Relaxed structures: Au(001) on HfO2(001) (baddeleyite structure)

The metal film is strained to fit the substrate, and the learned potential PET-MAD placed it. DFT then relaxed the substrate's upper half and the film's two nearest planes, with the rest of the film rigid.

The substrate's slab alone (32 Hf and 64 O atoms), relaxed in r2SCAN+rVV10:
96
Lattice="10.1846 0 0 0 10.3677 0 0 0 29.4773" pbc="T T F"
O 1.488 1.514 5.5
O 6.58 1.514 5.5
O 1.488 6.698 5.5
O 6.58 6.698 5.5
O 3.795 4.166 5.854
O 8.887 4.166 5.854
O 3.795 9.35 5.854
O 8.887 9.35 5.854
Hf 0.268 0.239 6.414
Hf 5.36 0.239 6.414
Hf 0.268 5.423 6.414
Hf 5.36 5.423 6.414
Hf 2.623 2.763 6.657
Hf 7.715 2.763 6.657
Hf 2.623 7.946 6.657
Hf 7.715 7.946 6.657
O 4.128 1.546 7.155
O 9.22 1.546 7.155
O 4.128 6.729 7.155
O 9.22 6.729 7.155
O 1.038 3.871 7.583
O 6.131 3.871 7.583
O 1.038 9.055 7.583
O 6.131 9.055 7.583
O 1.408 1.202 8.057
O 6.501 1.202 8.057
O 1.408 6.386 8.057
O 6.501 6.386 8.057
O 3.356 3.508 8.587
O 8.449 3.508 8.587
O 3.356 8.692 8.587
O 8.449 8.692 8.587
Hf 5.029 2.372 8.974
Hf 10.122 2.372 8.974
Hf 5.029 7.555 8.974
Hf 10.122 7.555 8.974
Hf 2.172 4.947 9.362
Hf 7.265 4.947 9.362
Hf 2.172 10.131 9.362
Hf 7.265 10.131 9.362
O 3.828 0.927 9.732
O 8.92 0.927 9.732
O 3.828 6.111 9.732
O 8.92 6.111 9.732
O 0.587 3.844 10.377
O 5.68 3.844 10.377
O 0.587 9.028 10.377
O 5.68 9.028 10.377
O 1.056 1.32 10.68
O 6.148 1.32 10.68
O 1.056 6.504 10.68
O 6.148 6.504 10.68
O 2.944 4.243 11.218
O 8.037 4.243 11.218
O 2.944 9.427 11.218
O 8.037 9.427 11.218
Hf 4.582 0.235 11.625
Hf 9.674 0.235 11.625
Hf 4.582 5.419 11.625
Hf 9.674 5.419 11.625
Hf 1.735 2.82 12.008
Hf 6.827 2.82 12.008
Hf 1.735 8.004 12.008
Hf 6.827 8.004 12.008
O 3.397 1.668 12.402
O 8.49 1.668 12.402
O 3.397 6.852 12.402
O 8.49 6.852 12.402
O 0.267 3.987 12.916
O 5.359 3.987 12.916
O 0.267 9.171 12.916
O 5.359 9.171 12.916
O 0.622 1.32 13.426
O 5.715 1.32 13.426
O 0.622 6.504 13.426
O 5.715 6.504 13.426
O 2.643 3.656 13.817
O 7.735 3.656 13.817
O 2.643 8.84 13.817
O 7.735 8.84 13.817
Hf 4.135 2.424 14.332
Hf 9.227 2.424 14.332
Hf 4.135 7.608 14.332
Hf 9.227 7.608 14.332
Hf 1.404 4.953 14.572
Hf 6.496 4.953 14.572
Hf 1.404 10.137 14.572
Hf 6.496 10.137 14.572
O 2.962 1.029 15.141
O 8.054 1.029 15.141
O 2.962 6.213 15.141
O 8.054 6.213 15.141
O 0.181 3.678 15.48
O 5.274 3.678 15.48
O 0.181 8.862 15.48
O 5.274 8.862 15.48

The strained film alone (52 Au atoms), relaxed in r2SCAN+rVV10:
52
Lattice="10.1846 0 0 0 10.3677 0 0 0 29.4773" pbc="T T F"
Au 5.789 0.786 17.474
Au 9.706 1.584 17.474
Au 3.439 2.381 17.474
Au 7.356 3.179 17.474
Au 1.088 3.976 17.474
Au 5.005 4.774 17.474
Au 8.923 5.571 17.474
Au 2.655 6.369 17.474
Au 6.572 7.167 17.474
Au 0.305 7.964 17.474
Au 4.222 8.761 17.474
Au 8.139 9.559 17.474
Au 1.872 10.357 17.474
Au 3.832 0.389 19.561
Au 7.749 1.187 19.561
Au 1.481 1.984 19.561
Au 5.398 2.782 19.561
Au 9.316 3.579 19.561
Au 3.048 4.377 19.561
Au 6.965 5.174 19.561
Au 0.698 5.972 19.561
Au 4.615 6.769 19.561
Au 8.532 7.567 19.561
Au 2.265 8.364 19.561
Au 6.182 9.162 19.561
Au 10.099 9.96 19.561
Au 5.794 0.794 21.677
Au 9.712 1.591 21.677
Au 3.444 2.389 21.677
Au 7.361 3.186 21.677
Au 1.094 3.984 21.677
Au 5.011 4.781 21.677
Au 8.928 5.579 21.677
Au 2.661 6.376 21.677
Au 6.578 7.174 21.677
Au 0.31 7.971 21.677
Au 4.228 8.769 21.677
Au 8.145 9.566 21.677
Au 1.877 10.364 21.677
Au 3.836 0.395 23.727
Au 7.753 1.192 23.727
Au 1.486 1.99 23.727
Au 5.403 2.787 23.727
Au 9.32 3.585 23.727
Au 3.052 4.382 23.727
Au 6.97 5.18 23.727
Au 0.702 5.977 23.727
Au 4.619 6.775 23.727
Au 8.536 7.572 23.727
Au 2.269 8.37 23.727
Au 6.186 9.167 23.727
Au 10.103 9.965 23.727
